Relaxed crystal structures

GeWO4 (P213), relaxed in HSE06:
{"group": "P2_13", "cell": {"a": 7.721}, "sites": [["Ge", "4a", 0.2956, 0.2956, 0.2956], ["W", "4a", 0.6624, 0.6624, 0.6624], ["O", "4a", 0.7905, 0.7905, 0.7905], ["O", "12b", 0.0526, 0.337, 0.2484]]}

Sn3GeW4O16 (R3), relaxed in HSE06:
{"group": "R3", "cell": {"a": 10.705, "c": 13.401}, "sites": [["Ge", "3a", 0, 0, 0.3001], ["Sn", "9b", 0.6187, 0.7395, 0.5597], ["W", "3a", 0, 0, 0.6662], ["W", "9b", 0.7251, 0.9465, 0.1135], ["O", "3a", 0, 0, 0.796], ["O", "9b", 0.6459, 0.7653, 0.0834], ["O", "9b", 0.8423, 0.9819, 0.2186], ["O", "9b", 0.1647, 0.5225, 0.2911], ["O", "9b", 0.6187, 0.1122, 0.3423], ["O", "9b", 0.4008, 0.411, 0.1426]]}

Sn3GeW4O16 (R3), relaxed in r2SCANh:
{"group": "R3", "cell": {"a": 10.364, "c": 12.816}, "sites": [["Ge", "3a", 0, 0, 0.3164], ["Sn", "9b", 0.6098, 0.7184, 0.5549], ["W", "3a", 0, 0, 0.6619], ["W", "9b", 0.7257, 0.9478, 0.1145], ["O", "3a", 0, 0, 0.7984], ["O", "9b", 0.639, 0.7638, 0.0714], ["O", "9b", 0.831, 0.9617, 0.2294], ["O", "9b", 0.1657, 0.5078, 0.286], ["O", "9b", 0.6054, 0.1181, 0.3469], ["O", "9b", 0.4095, 0.4122, 0.1412]]}

MnHfW3O12 (R-3), relaxed in HSE06:
{"group": "R-3", "cell": {"a": 9.644, "c": 24.935}, "sites": [["Hf", "6c", 0, 0, 0.1423], ["Mn", "6c", 0, 0, 0.3581], ["W", "18f", 0.2814, 0.0018, 0.2497], ["O", "18f", 0.1537, 0.9664, 0.1928], ["O", "18f", 0.1899, 0.1624, 0.0972], ["O", "18f", 0.199, 0.0438, 0.305], ["O", "18f", 0.0381, 0.8348, 0.4043]]}

NiHfW3O12 (R-3), relaxed in HSE06:
{"group": "R-3", "cell": {"a": 9.477, "c": 24.557}, "sites": [["Hf", "6c", 0, 0, 0.1419], ["Ni", "6c", 0, 0, 0.3569], ["W", "18f", 0.2777, -0.0062, 0.2511], ["O", "18f", 0.1456, 0.95, 0.1934], ["O", "18f", 0.1961, 0.159, 0.0961], ["O", "18f", 0.1887, 0.0292, 0.3073], ["O", "18f", 0.0277, 0.8375, 0.403]]}

NiZrW3O12 (R-3), relaxed in HSE06:
{"group": "R-3", "cell": {"a": 9.486, "c": 24.617}, "sites": [["Zr", "6c", 0, 0, 0.1417], ["Ni", "6c", 0, 0, 0.3567], ["W", "18f", 0.2771, 0.9929, 0.2512], ["O", "18f", 0.1449, 0.9486, 0.1936], ["O", "18f", 0.1971, 0.1596, 0.0961], ["O", "18f", 0.1883, 0.0287, 0.3073], ["O", "18f", 0.0275, 0.8376, 0.4027]]}

NiTiW3O12 (R-3), relaxed in HSE06:
{"group": "R-3", "cell": {"a": 9.316, "c": 24.037}, "sites": [["Ti", "6c", 0, 0, 0.1409], ["Ni", "6c", 0, 0, 0.3579], ["W", "18f", 0.2814, 1.0016, 0.2492], ["O", "18f", 0.1483, 0.9635, 0.1908], ["O", "18f", 0.1838, 0.153, 0.0978], ["O", "18f", 0.1956, 0.0421, 0.3071], ["O", "18f", 0.0346, 0.8394, 0.4052]]}

NiHfW3O12 (R-3), relaxed in r2SCANh:
{"group": "R-3", "cell": {"a": 9.411, "c": 24.4}, "sites": [["Hf", "6c", 0, 0, 0.1419], ["Ni", "6c", 0, 0, 0.3578], ["W", "18f", 0.2766, 0.9923, 0.251], ["O", "18f", 0.1387, 0.9399, 0.1937], ["O", "18f", 0.2021, 0.1518, 0.0963], ["O", "18f", 0.1842, 0.0187, 0.3088], ["O", "18f", 0.0154, 0.8322, 0.4045]]}

NiHfW3O12 (Pna21), relaxed in HSE06:
{"group": "Pna2_1", "cell": {"a": 9.613, "b": 9.53, "c": 13.347}, "sites": [["Hf", "4a", 0.4688, -0.0007, 0.382], ["Ni", "4a", 0.5327, 0.4998, 0.6173], ["W", "4a", 0.2474, 0.2227, 0.0089], ["W", "4a", 0.1056, 0.1306, 0.3541], ["W", "4a", 0.8766, 0.3473, 0.6424], ["O", "4a", 0.097, 0.8328, 0.1383], ["O", "4a", 0.923, 0.6826, 0.8568], ["O", "4a", 0.1294, 0.1237, 0.0773], ["O", "4a", 0.8665, 0.3918, 0.9448], ["O", "4a", 0.0016, 0.0553, 0.2624], ["O", "4a", 0.9734, 0.4234, 0.7451], ["O", "4a", 0.3442, 0.8279, 0.4188], ["O", "4a", 0.6644, 0.667, 0.5912], ["O", "4a", 0.0597, 0.0595, 0.4694], ["O", "4a", 0.931, 0.4236, 0.5265], ["O", "4a", 0.2868, 0.0934, 0.332], ["O", "4a", 0.6993, 0.3776, 0.6571]]}

NiHfW3O12 (P213), relaxed in HSE06:
{"group": "P2_13", "cell": {"a": 10.876}, "sites": [["Hf", "4a", 0.5846, 0.5846, 0.5846], ["Ni", "4a", 0.8625, 0.8625, 0.8625], ["W", "12b", 0.6215, 0.4492, 0.2665], ["O", "12b", 0.6382, 0.5006, 0.4226], ["O", "12b", 0.7619, 0.4714, 0.1819], ["O", "12b", 0.5839, 0.2931, 0.264], ["O", "12b", 0.5046, 0.5327, 0.1977]]}
